Relaxed structures: P2/c MgWO4(110) on I41/amd CaCrO4(101)

2 cells of MgWO4(110) on 2 of CaCrO4(101), with [1-10] along [010]; the film is strained by −1.4% and −2.7% in the plane and +2.6% along its normal. The learned potential PET-MAD placed the film on the substrate, for up to three pairs of terminations. DFT then relaxed up to 6 Å on each side of the interface, with the rest of the substrate held and the rest of the film rigid, and the same atoms of each slab alone.

The interface (16 Ca, 16 Cr, 24 Mg, 160 O and 24 W atoms), relaxed in r2SCAN+rVV10:
240
Lattice="-4.3511 5.7582 0 -7.6205 -5.7582 0 0 0 57.6" pbc="T T F"
O -7.112 -0.846 7.254
O -1.126 -0.846 7.254
Cr -6.838 -0.643 8.787
Cr -0.852 -0.643 8.787
O -7.182 -5.421 8.98
O -5.548 0.337 8.98
O -6.584 -2.123 9.554
O -8.195 -0.001 9.556
O -2.209 -0.001 9.556
O -4.95 3.635 9.554
Ca -9.92 1.549 9.961
Ca -3.934 1.549 9.961
Ca -8.356 -1.79 11.181
Ca -2.37 -1.79 11.181
O -7.362 -3.927 11.582
O -10.138 -0.254 11.584
O -4.152 -0.254 11.584
O -5.727 1.831 11.582
O -4.326 -3.268 11.85
O -2.691 2.49 11.85
O -6.759 -0.587 12.263
Cr -11.439 0.401 12.327
Cr -5.453 0.401 12.327
O -5.124 5.171 12.263
Cr -4.09 -3.091 13.473
Cr -2.456 2.668 13.473
O -8.774 -2.105 13.59
O -2.788 -2.105 13.59
O -6.806 -5.142 13.917
O -5.171 0.616 13.917
O -5.392 -2.433 14.241
O -8.164 1.236 14.241
O -2.178 1.236 14.241
O -3.757 3.325 14.241
Ca -7.067 -0.817 14.66
Ca -1.082 -0.817 14.66
Ca -5.709 -4.314 15.842
Ca -4.075 1.444 15.842
O -7.385 -2.699 16.261
O -8.964 -0.609 16.261
O -2.978 -0.609 16.261
O -5.75 3.06 16.261
O -7.606 -5.747 16.585
O -5.971 0.011 16.585
O -4.033 -3.048 16.929
O -2.399 2.711 16.929
Cr -8.702 -2.053 17.024
Cr -2.716 -2.053 17.024
Cr -7.344 -5.549 18.205
Cr -5.709 0.209 18.205
O -6.027 -4.554 18.3
O -4.392 1.204 18.3
O -8.44 -1.855 18.644
O -2.455 -1.855 18.644
O -5.447 -1.234 18.968
O -7.026 0.855 18.968
O -1.04 0.855 18.968
O -3.813 4.524 18.968
Ca -4.351 -3.288 19.387
Ca -2.716 2.47 19.387
Ca -7.344 -1.026 20.569
Ca -1.358 -1.026 20.569
O -6.248 -3.08 20.988
O -9.02 0.589 20.988
O -3.034 0.589 20.988
O -4.613 2.679 20.988
O -9.241 -2.459 21.312
O -3.255 -2.459 21.312
O -5.667 0.24 21.614
O -7.281 -5.49 21.66
Cr -4.365 1.228 21.709
Cr -10.322 1.244 21.754
Cr -9.023 -2.222 22.908
Cr -7.296 3.46 22.923
O -7.756 -1.195 23.027
O -5.933 4.371 23.013
O -4.132 1.443 23.307
O -10.041 1.416 23.365
O -8.729 -3.684 23.591
O -10.378 -1.633 23.646
O -4.175 -1.547 23.658
O -7.123 2.018 23.732
Ca -5.989 -0.014 24.126
Ca -0.048 0.058 24.17
Ca -2.965 2.248 25.116
O -6.214 -1.943 25.323
Ca -8.87 2.106 25.38
O -2.045 -0.087 25.548
O -4.539 0.604 25.836
O -6.941 -4.328 26.005
O -8.784 -2.345 25.997
Cr -7.259 -2.729 26.313
Cr -3.352 -0.277 26.534
O -7.567 0.544 26.573
O -3.913 -1.802 26.782
O -3.904 3.282 26.797
O -6.852 -2.357 27.864
O -2.98 0.489 27.932
O -10.4 -0.341 28.059
O -6.507 2.534 28.086
W -7.161 0.881 28.283
W -3.392 3.757 28.415
O -5.61 -0.025 28.625
O -9.45 -2.927 28.711
Mg -4.995 -1.994 28.697
O -8.956 1.809 28.702
Mg -1.209 0.871 28.865
O -5.162 4.696 28.857
O -8.166 -0.329 29.46
O -4.37 2.544 29.605
O -7.148 -4.258 29.688
O -3.37 -1.41 29.724
Mg -7.868 -2.263 29.856
W -9.931 0.602 29.91
Mg -4.092 0.594 29.895
W -6.162 3.456 29.99
O -10.556 -1.052 30.441
O -6.78 1.786 30.441
O -5.941 -1.994 30.576
O -2.166 0.861 30.625
O -9.427 1.168 31.529
O -5.649 4.036 31.601
O -8.586 -2.676 31.746
O -4.783 0.203 31.758
W -5.409 -1.492 32.207
W -1.593 1.396 32.23
Mg -7.563 1.432 32.283
Mg -3.752 4.318 32.273
O -7.648 -5.204 32.47
O -3.85 -2.332 32.476
O -7.208 -0.52 32.545
O -3.393 2.368 32.558
O -6.412 -2.654 33.344
O -2.602 0.225 33.344
O -9.769 -0.827 33.385
O -5.958 2.052 33.385
Mg -10.403 1.148 33.58
Mg -6.593 4.027 33.58
W -8.223 -1.693 33.666
W -4.412 1.186 33.666
O -8.848 -3.382 34.129
O -5.038 -0.503 34.129
O -8.489 1.409 34.262
O -4.679 4.288 34.262
O -7.747 -1.168 35.301
O -3.937 1.711 35.301
O -6.846 -5.012 35.43
O -3.036 -2.133 35.43
W -8.012 1.936 35.896
W -4.201 4.815 35.896
Mg -5.832 -0.905 35.981
Mg -2.021 1.974 35.981
O -5.471 -2.861 36.215
O -10.276 -1.811 36.176
O -1.661 0.019 36.215
O -6.466 1.068 36.176
O -9.02 0.762 37.03
O -5.21 3.641 37.03
O -8.025 -3.169 37.072
O -4.215 -0.29 37.072
Mg -8.66 -1.193 37.266
Mg -4.849 1.686 37.266
W -6.479 -4.035 37.352
W -2.669 -1.156 37.352
O -11.456 0.034 37.816
O -7.645 2.913 37.816
O -6.746 -0.933 37.949
O -2.935 1.946 37.949
O -6.003 -3.51 38.987
O -2.193 -0.631 38.987
O -9.454 -1.596 39.116
O -5.643 1.284 39.116
W -6.268 -0.406 39.583
W -2.458 2.474 39.583
Mg -8.439 2.511 39.668
Mg -4.629 5.39 39.668
O -8.532 -4.153 39.863
O -4.722 -1.274 39.863
O -8.079 0.556 39.901
O -4.268 3.435 39.901
O -7.276 -1.58 40.717
O -3.466 1.299 40.717
O -10.632 0.248 40.758
O -6.822 3.127 40.758
Mg -6.916 -3.535 40.953
Mg -3.106 -0.656 40.953
W -9.086 -0.618 41.039
W -5.276 2.261 41.039
O -9.712 -2.308 41.502
O -5.902 0.571 41.502
O -5.002 -3.275 41.635
O -1.192 -0.396 41.635
O -8.611 -0.094 42.674
O -4.801 2.786 42.674
O -7.71 -3.937 42.803
O -3.9 -1.058 42.803
W -4.524 -2.747 43.269
W -0.714 0.132 43.269
Mg -6.695 0.169 43.354
Mg -2.885 3.048 43.354
O -11.14 -0.736 43.549
O -7.329 2.143 43.549
O -6.335 -1.786 43.588
O -2.525 1.093 43.588
O -5.541 -3.921 44.383
O -1.731 -1.042 44.383
O -8.909 -2.126 44.471
O -5.099 0.753 44.471
W -7.337 -2.946 44.71
Mg -9.544 -0.127 44.684
W -3.527 -0.066 44.71
Mg -5.733 2.752 44.684
O -7.969 -4.644 45.152
O -4.158 -1.765 45.152
O -7.674 0.128 45.404
O -3.864 3.007 45.404
O -6.807 -2.468 46.353
O -2.997 0.411 46.353
O -10.382 -0.539 46.474
O -6.572 2.341 46.474
Mg -4.793 -2.192 46.97
W -7.212 0.718 47.041
Mg -0.982 0.687 46.97
W -3.402 3.597 47.041
O -9.506 -3.177 47.317
O -5.696 -0.298 47.317
O -8.97 1.65 47.411
O -5.16 4.529 47.411
Mg -7.88 -2.442 48.068
Mg -4.069 0.437 48.068
O -8.194 -0.516 48.203
O -4.384 2.364 48.203
O -7.226 -4.334 48.291
O -3.416 -1.455 48.291
W -9.99 0.476 48.65
W -6.18 3.355 48.65
O -10.581 -1.216 48.905
O -6.771 1.663 48.905
O -9.588 1.08 50.181
O -5.778 3.959 50.181

The strained slab of P2/c MgWO4(110) alone (24 Mg, 96 O and 24 W atoms), relaxed in r2SCAN+rVV10:
144
Lattice="-4.3511 5.7582 0 -7.6205 -5.7582 0 0 0 38.4" pbc="T T F"
O -7.536 0.252 7.484
O -3.726 3.131 7.484
O -10.35 -0.338 8.755
O -6.539 2.542 8.755
W -7.129 0.848 9.017
W -3.318 3.727 9.017
O -9.356 -2.981 9.376
O -5.546 -0.101 9.376
O -8.921 1.834 9.465
O -5.11 4.713 9.465
Mg -4.883 -1.993 9.577
Mg -1.073 0.886 9.577
O -7.069 -4.142 10.341
O -3.259 -1.263 10.341
O -8.149 -0.335 10.252
O -4.338 2.544 10.252
W -9.906 0.595 10.618
W -6.095 3.474 10.618
Mg -7.968 -2.249 10.7
Mg -4.158 0.63 10.7
O -10.546 -1.028 11.184
O -6.735 1.851 11.184
O -5.955 -1.973 11.312
O -2.145 0.906 11.312
O -9.442 1.187 12.254
O -5.632 4.066 12.255
O -8.612 -2.675 12.514
O -4.802 0.204 12.514
W -5.427 -1.497 12.956
Mg -7.572 1.441 12.976
W -1.617 1.382 12.956
Mg -3.761 4.32 12.976
O -7.665 -5.196 13.197
O -3.855 -2.316 13.197
O -7.227 -0.519 13.277
O -3.417 2.36 13.277
O -6.432 -2.655 14.076
O -9.788 -0.827 14.118
O -2.621 0.225 14.076
O -5.978 2.052 14.118
Mg -10.423 1.148 14.312
Mg -6.612 4.027 14.312
W -8.242 -1.693 14.398
W -4.432 1.186 14.398
O -8.867 -3.383 14.861
O -5.057 -0.503 14.861
O -8.508 1.408 14.994
O -4.698 4.287 14.994
O -7.766 -1.168 16.033
O -3.956 1.711 16.033
O -6.865 -5.012 16.162
O -3.055 -2.133 16.162
W -8.031 1.936 16.628
W -4.221 4.815 16.628
Mg -5.851 -0.906 16.713
Mg -2.041 1.973 16.713
O -5.49 -2.861 16.947
O -10.295 -1.811 16.908
O -1.68 0.018 16.947
O -6.485 1.068 16.908
O -8.044 -3.169 17.804
O -4.234 -0.29 17.804
O -9.039 0.762 17.762
O -5.229 3.641 17.762
Mg -8.679 -1.194 17.998
Mg -4.869 1.685 17.998
W -6.498 -4.035 18.084
W -2.688 -1.156 18.084
O -11.475 0.034 18.547
O -7.664 2.913 18.547
O -6.765 -0.934 18.681
O -2.955 1.945 18.681
O -6.023 -3.51 19.719
O -2.212 -0.631 19.719
O -9.473 -1.596 19.848
O -5.663 1.283 19.848
W -6.287 -0.406 20.315
W -2.477 2.473 20.315
Mg -8.458 2.511 20.4
Mg -4.648 5.39 20.4
O -8.551 -4.153 20.595
O -4.741 -1.274 20.595
O -8.098 0.556 20.634
O -4.288 3.435 20.634
O -7.295 -1.58 21.448
O -3.485 1.299 21.448
O -10.652 0.247 21.49
O -6.841 3.127 21.49
Mg -6.935 -3.536 21.685
Mg -3.125 -0.656 21.685
W -9.106 -0.619 21.771
W -5.295 2.26 21.771
O -9.731 -2.308 22.234
O -5.921 0.571 22.234
O -5.021 -3.275 22.367
O -1.211 -0.396 22.367
O -8.63 -0.094 23.406
O -4.82 2.785 23.406
O -7.729 -3.938 23.535
O -3.919 -1.059 23.535
W -4.543 -2.748 24.001
W -0.733 0.131 24.001
Mg -6.715 0.169 24.086
Mg -2.904 3.048 24.086
O -6.354 -1.786 24.32
O -11.159 -0.737 24.281
O -2.544 1.093 24.32
O -7.349 2.143 24.281
O -5.56 -3.921 25.115
O -1.75 -1.042 25.115
O -8.929 -2.126 25.203
O -5.118 0.753 25.203
W -7.357 -2.946 25.442
Mg -9.563 -0.127 25.416
W -3.546 -0.067 25.442
Mg -5.753 2.752 25.416
O -7.988 -4.644 25.884
O -4.177 -1.765 25.884
O -7.693 0.128 26.136
O -3.883 3.007 26.136
O -6.827 -2.468 27.084
O -3.016 0.411 27.084
O -10.401 -0.539 27.206
O -6.591 2.34 27.206
Mg -4.812 -2.193 27.702
Mg -1.002 0.686 27.702
W -7.231 0.718 27.773
W -3.421 3.597 27.773
O -9.525 -3.177 28.049
O -5.715 -0.298 28.049
O -8.989 1.649 28.143
O -5.179 4.528 28.143
Mg -7.899 -2.442 28.8
Mg -4.089 0.437 28.8
O -8.213 -0.516 28.935
O -4.403 2.363 28.935
O -7.245 -4.334 29.024
O -3.435 -1.455 29.024
W -10.009 0.476 29.382
W -6.199 3.355 29.382
O -10.601 -1.216 29.637
O -6.79 1.663 29.637
O -9.607 1.08 30.913
O -5.797 3.959 30.913

The interface (16 Ca, 16 Cr, 24 Mg, 160 O and 24 W atoms), relaxed in r2SCAN+rVV10:
240
Lattice="-4.3511 5.7582 0 -7.6205 -5.7582 0 0 0 56" pbc="T T F"
Ca -6.788 -5.125 7.637
O -8.465 -3.543 7.612
O -10.089 -1.422 7.607
O -4.103 -1.422 7.607
Ca -5.153 0.633 7.637
O -6.831 2.215 7.612
O -7.006 -0.758 8.129
O -1.021 -0.758 8.129
Cr -9.739 -2.834 8.343
Cr -3.754 -2.834 8.343
O -9.422 1.915 8.275
O -3.437 1.915 8.275
Cr -6.796 -0.61 9.723
Cr -0.81 -0.61 9.723
O -7.109 -5.372 9.857
O -5.474 0.386 9.857
O -9.481 -2.631 9.955
O -3.495 -2.631 9.955
O -6.542 -2.061 10.441
O -8.116 0.032 10.45
O -2.13 0.032 10.45
O -4.907 3.697 10.441
Ca -5.394 -4.075 10.83
Ca -3.759 1.683 10.83
Ca -8.446 -1.857 12.007
Ca -2.46 -1.857 12.007
O -7.329 -3.897 12.437
O -10.102 -0.228 12.437
O -4.116 -0.228 12.437
O -5.695 1.861 12.437
O -4.336 -3.277 12.761
O -2.702 2.482 12.761
O -6.75 -0.577 13.105
O -0.764 -0.577 13.105
Cr -7.067 -5.34 13.2
Cr -5.433 0.418 13.2
Cr -4.075 -3.079 14.382
Cr -2.44 2.679 14.382
O -8.743 -2.084 14.477
O -2.758 -2.084 14.477
O -6.806 -5.142 14.821
O -5.171 0.616 14.821
O -5.392 -2.433 15.145
O -8.164 1.236 15.145
O -2.178 1.236 15.145
O -3.757 3.325 15.145
Ca -7.067 -0.817 15.564
Ca -1.082 -0.817 15.564
Ca -5.709 -4.314 16.746
Ca -4.075 1.444 16.746
O -7.385 -2.699 17.165
O -8.964 -0.609 17.165
O -2.978 -0.609 17.165
O -5.75 3.06 17.165
O -7.606 -5.747 17.489
O -5.971 0.011 17.489
O -4.033 -3.048 17.833
O -2.399 2.711 17.833
Cr -8.702 -2.053 17.927
Cr -2.716 -2.053 17.927
Cr -7.344 -5.549 19.109
Cr -5.709 0.209 19.109
O -6.027 -4.554 19.204
O -4.392 1.204 19.204
O -8.44 -1.855 19.548
O -2.455 -1.855 19.548
O -5.447 -1.234 19.872
O -7.026 0.855 19.872
O -1.04 0.855 19.872
O -3.813 4.524 19.872
Ca -4.371 -3.29 20.317
Ca -2.715 2.472 20.314
Ca -5.658 4.686 21.436
Ca -7.379 -0.955 21.464
O -4.723 2.517 21.681
O -6.348 -3.053 21.778
O -2.974 0.548 21.82
O -9.105 0.627 21.834
O -7.37 -5.489 22.507
Cr -4.324 1.172 22.54
Cr -6.076 -4.474 22.569
O -9.763 -2.21 22.552
O -5.569 0.07 22.576
O -7.644 2.883 22.715
O -7.705 -1.236 23.772
O -5.757 4.286 23.755
Cr -9.077 -2.111 24.023
O -5.85 -4.24 24.145
O -4.02 1.55 24.062
Cr -7.04 3.336 24.138
O -8.727 -3.599 24.54
Ca -5.828 -0.275 24.869
Ca -0.058 0.04 24.902
O -3.792 -1.492 24.961
O -6.523 2.077 25.118
O -9.96 -1.261 25.217
O -6.767 -2.106 26.022
O -5.855 4.574 26.407
O -4.349 0.581 26.503
O -9.259 1.409 26.608
Mg -8.924 -0.495 26.829
Mg -5.221 2.487 26.77
W -6.328 -3.424 27.105
W -3.109 -0.614 27.077
O -7.63 -4.655 27.173
O -3.392 2.902 27.522
O -3.934 -2.051 27.628
O -7.112 -0.048 27.555
O -9.8 -0.711 28.644
O -2.535 0.177 28.573
O -6.285 -2.716 28.745
O -6.006 2.187 28.67
W -2.84 3.366 29.122
W -6.631 0.499 29.163
Mg -0.637 0.548 29.158
O -8.892 -3.252 29.364
Mg -4.48 -2.351 29.505
O -5.068 -0.333 29.493
O -4.628 4.36 29.508
O -8.421 1.45 29.558
O -7.645 -0.696 30.298
O -3.833 2.205 30.29
O -6.657 -4.7 30.358
O -2.826 -1.736 30.431
Mg -7.319 -2.665 30.551
Mg -3.442 0.266 30.557
W -9.425 0.265 30.674
W -5.607 3.177 30.662
O -10.047 -1.433 31.084
O -6.253 1.498 31.102
O -5.414 -2.397 31.302
O -1.551 0.538 31.265
O -8.934 0.825 32.292
O -5.124 3.704 32.292
O -8.033 -3.019 32.421
O -4.223 -0.14 32.421
W -4.848 -1.829 32.888
W -1.037 1.05 32.888
Mg -7.019 1.087 32.973
Mg -3.209 3.966 32.973
O -6.658 -0.868 33.206
O -11.463 0.182 33.168
O -2.848 2.011 33.206
O -7.653 3.061 33.168
O -5.856 -3.003 34.022
O -2.046 -0.124 34.022
O -9.212 -1.176 34.063
O -5.402 1.703 34.063
W -7.666 -2.042 34.344
Mg -9.847 0.799 34.258
W -3.856 0.837 34.344
Mg -6.037 3.679 34.258
O -8.292 -3.731 34.807
O -4.481 -0.852 34.807
O -7.933 1.06 34.94
O -4.122 3.939 34.94
O -7.191 -1.517 35.979
O -3.38 1.362 35.979
O -10.641 0.397 36.108
O -6.83 3.276 36.108
W -7.455 1.587 36.574
W -3.645 4.466 36.574
Mg -5.275 -1.254 36.659
Mg -1.465 1.625 36.659
O -4.915 -3.209 36.893
O -9.719 -2.16 36.854
O -1.104 -0.33 36.893
O -5.909 0.719 36.854
O -7.468 -3.518 37.75
O -3.658 -0.638 37.75
O -8.463 0.413 37.708
O -4.653 3.292 37.708
Mg -8.103 -1.542 37.944
Mg -4.293 1.337 37.944
W -5.922 -4.384 38.03
W -2.112 -1.505 38.03
O -10.899 -0.315 38.493
O -7.089 2.564 38.493
O -6.189 -1.282 38.627
O -2.379 1.597 38.627
O -5.447 -3.859 39.665
O -1.637 -0.98 39.665
O -8.897 -1.945 39.794
O -5.087 0.935 39.794
W -5.711 -0.754 40.261
W -1.901 2.125 40.261
Mg -7.882 2.162 40.346
Mg -4.072 5.041 40.346
O -7.976 -4.502 40.541
O -4.165 -1.623 40.541
O -7.522 0.207 40.579
O -3.712 3.086 40.579
O -6.72 -1.929 41.394
O -10.076 -0.101 41.436
O -2.909 0.95 41.394
O -6.266 2.778 41.436
Mg -6.359 -3.884 41.631
Mg -2.549 -1.005 41.631
W -8.53 -0.967 41.717
W -4.72 1.912 41.717
O -9.155 -2.657 42.18
O -5.345 0.222 42.18
O -8.796 2.134 42.313
O -4.986 5.013 42.313
O -7.993 -0.425 43.325
O -4.182 2.454 43.325
O -7.135 -4.283 43.493
O -3.324 -1.404 43.493
W -8.305 2.668 43.939
W -4.495 5.547 43.939
Mg -6.097 -0.156 44.054
Mg -2.287 2.723 44.054
O -10.532 -1.011 44.201
O -6.721 1.868 44.201
O -5.74 -2.117 44.313
O -1.929 0.762 44.313
O -8.291 -2.442 45.12
O -4.48 0.437 45.12
O -9.312 1.485 45.064
O -5.501 4.364 45.064
Mg -8.853 -0.449 45.258
Mg -5.043 2.43 45.258
W -6.756 -3.319 45.428
W -2.946 -0.44 45.428
O -7.433 -4.997 45.922
O -3.623 -2.118 45.922
O -7.017 -0.013 45.966
O -3.207 2.866 45.966
O -6.312 -2.875 47.072
O -2.502 0.004 47.072
O -9.251 -0.886 47.167
O -5.441 1.993 47.167
W -6.558 0.699 47.547
W -2.747 3.578 47.547
Mg -4.542 -2.379 47.722
Mg -0.732 0.5 47.722
O -7.914 1.639 48.289
O -4.104 4.518 48.289
O -5.601 -0.58 48.369
O -1.79 2.299 48.369

The strained slab of P2/c MgWO4(110) alone (24 Mg, 96 O and 24 W atoms), relaxed in r2SCAN+rVV10:
144
Lattice="-4.3511 5.7582 0 -7.6205 -5.7582 0 0 0 35.84" pbc="T T F"
O -7.766 -2.208 6.83
O -3.956 0.671 6.83
O -9.807 1.339 6.92
O -5.997 4.218 6.92
Mg -8.839 -0.41 7.492
Mg -5.029 2.469 7.492
W -6.813 -3.482 7.669
W -3.003 -0.603 7.669
O -7.928 -4.775 8.06
O -4.118 -1.896 8.06
O -7.076 0.092 8.162
O -3.266 2.971 8.162
O -6.356 -2.769 9.248
O -2.546 0.11 9.248
O -9.76 -0.663 9.309
O -5.95 2.216 9.309
W -6.618 0.53 9.806
W -2.807 3.409 9.806
Mg -4.522 -2.337 9.965
Mg -0.711 0.542 9.965
O -8.89 -3.222 10.1
O -5.079 -0.343 10.1
O -8.422 1.49 10.16
O -4.612 4.369 10.16
O -7.631 -0.668 10.917
O -3.82 2.211 10.917
O -6.66 -4.654 11.023
O -2.85 -1.774 11.023
Mg -7.28 -2.629 11.172
Mg -3.47 0.25 11.172
W -9.425 0.31 11.281
W -5.615 3.189 11.281
O -10.052 -1.385 11.723
O -6.241 1.495 11.723
O -5.386 -2.361 11.897
O -1.576 0.518 11.897
O -8.932 0.837 12.91
O -5.122 3.716 12.91
O -8.032 -3.007 13.039
O -4.221 -0.128 13.039
W -4.846 -1.817 13.506
W -1.036 1.062 13.506
Mg -7.017 1.1 13.591
Mg -3.207 3.979 13.591
O -6.657 -0.855 13.825
O -11.461 0.194 13.786
O -2.846 2.024 13.825
O -7.651 3.073 13.786
O -5.854 -2.991 14.639
O -2.044 -0.112 14.639
O -9.21 -1.163 14.681
O -5.4 1.716 14.681
Mg -9.845 0.812 14.876
Mg -6.035 3.691 14.876
W -7.664 -2.03 14.962
W -3.854 0.85 14.962
O -8.29 -3.719 15.425
O -4.479 -0.84 15.425
O -7.931 1.072 15.558
O -4.121 3.951 15.558
O -7.189 -1.505 16.597
O -3.379 1.374 16.597
O -10.639 0.41 16.726
O -6.829 3.289 16.726
W -7.453 1.6 17.192
W -3.643 4.479 17.192
Mg -5.273 -1.242 17.277
Mg -1.463 1.637 17.277
O -4.913 -3.197 17.511
O -9.717 -2.147 17.472
O -1.103 -0.318 17.511
O -5.907 0.732 17.472
O -8.461 0.425 18.326
O -4.651 3.304 18.326
O -7.467 -3.505 18.368
O -3.656 -0.626 18.368
W -5.921 -4.372 18.648
Mg -8.101 -1.53 18.562
W -2.11 -1.492 18.648
Mg -4.291 1.349 18.562
O -10.897 -0.303 19.111
O -7.087 2.576 19.111
O -6.187 -1.27 19.245
O -2.377 1.609 19.245
O -5.445 -3.847 20.283
O -1.635 -0.968 20.283
O -8.895 -1.932 20.412
O -5.085 0.947 20.412
W -5.709 -0.742 20.879
W -1.899 2.137 20.879
Mg -7.881 2.174 20.964
Mg -4.07 5.053 20.964
O -7.974 -4.489 21.159
O -4.164 -1.61 21.159
O -7.52 0.219 21.197
O -3.71 3.098 21.197
O -6.718 -1.916 22.012
O -2.908 0.963 22.012
O -10.074 -0.089 22.054
O -6.264 2.79 22.054
Mg -6.358 -3.872 22.249
Mg -2.547 -0.993 22.249
W -8.528 -0.955 22.335
W -4.718 1.924 22.335
O -9.153 -2.644 22.798
O -5.343 0.235 22.798
O -8.795 2.146 22.931
O -4.984 5.026 22.931
O -7.991 -0.412 23.943
O -4.181 2.467 23.943
O -7.133 -4.271 24.111
O -3.323 -1.392 24.111
W -8.304 2.681 24.557
W -4.493 5.56 24.557
Mg -6.095 -0.144 24.672
Mg -2.285 2.735 24.672
O -10.53 -0.999 24.819
O -6.72 1.88 24.819
O -5.738 -2.105 24.932
O -1.928 0.774 24.932
O -8.289 -2.43 25.738
O -4.479 0.45 25.738
O -9.31 1.497 25.682
O -5.499 4.376 25.682
Mg -8.852 -0.437 25.876
Mg -5.041 2.442 25.876
W -6.754 -3.307 26.046
W -2.944 -0.428 26.046
O -7.432 -4.985 26.54
O -3.621 -2.106 26.54
O -7.016 -0.001 26.584
O -3.205 2.878 26.584
O -6.31 -2.862 27.69
O -2.5 0.017 27.69
O -9.249 -0.873 27.785
O -5.439 2.006 27.785
W -6.556 0.712 28.166
W -2.746 3.591 28.166
Mg -4.54 -2.367 28.34
Mg -0.73 0.512 28.34
O -7.912 1.651 28.907
O -4.102 4.53 28.907
O -5.599 -0.568 28.987
O -1.789 2.311 28.987
